Relaxed crystal structures

Y2ZnO4 (Fd-3m), relaxed in r2SCAN:
{"group": "Fd-3m", "origin": 2, "cell": {"a": 9.264}, "sites": [["Zn", "8a", 0.125, 0.125, 0.125], ["Y", "16d", 0.5, 0.5, 0.5], ["O", "32e", 0.2552, 0.2552, 0.2552]]}

Y2ZnO4 (C2/m), relaxed in r2SCAN:
{"group": "C2/m", "cell": {"a": 13.356, "b": 3.541, "c": 9.724, "beta": 121.08}, "sites": [["Y", "4i", 0.1132, 0, 0.4517], ["Y", "4i", 0.3433, 0, 0.1874], ["Zn", "4i", 0.349, 0, 0.7898], ["O", "4i", 0.0809, 0, 0.6544], ["O", "4i", 0.2548, 0, 0.3677], ["O", "4i", 0.298, 0, 0.9326], ["O", "4i", 0.4546, 0, 0.7211]]}
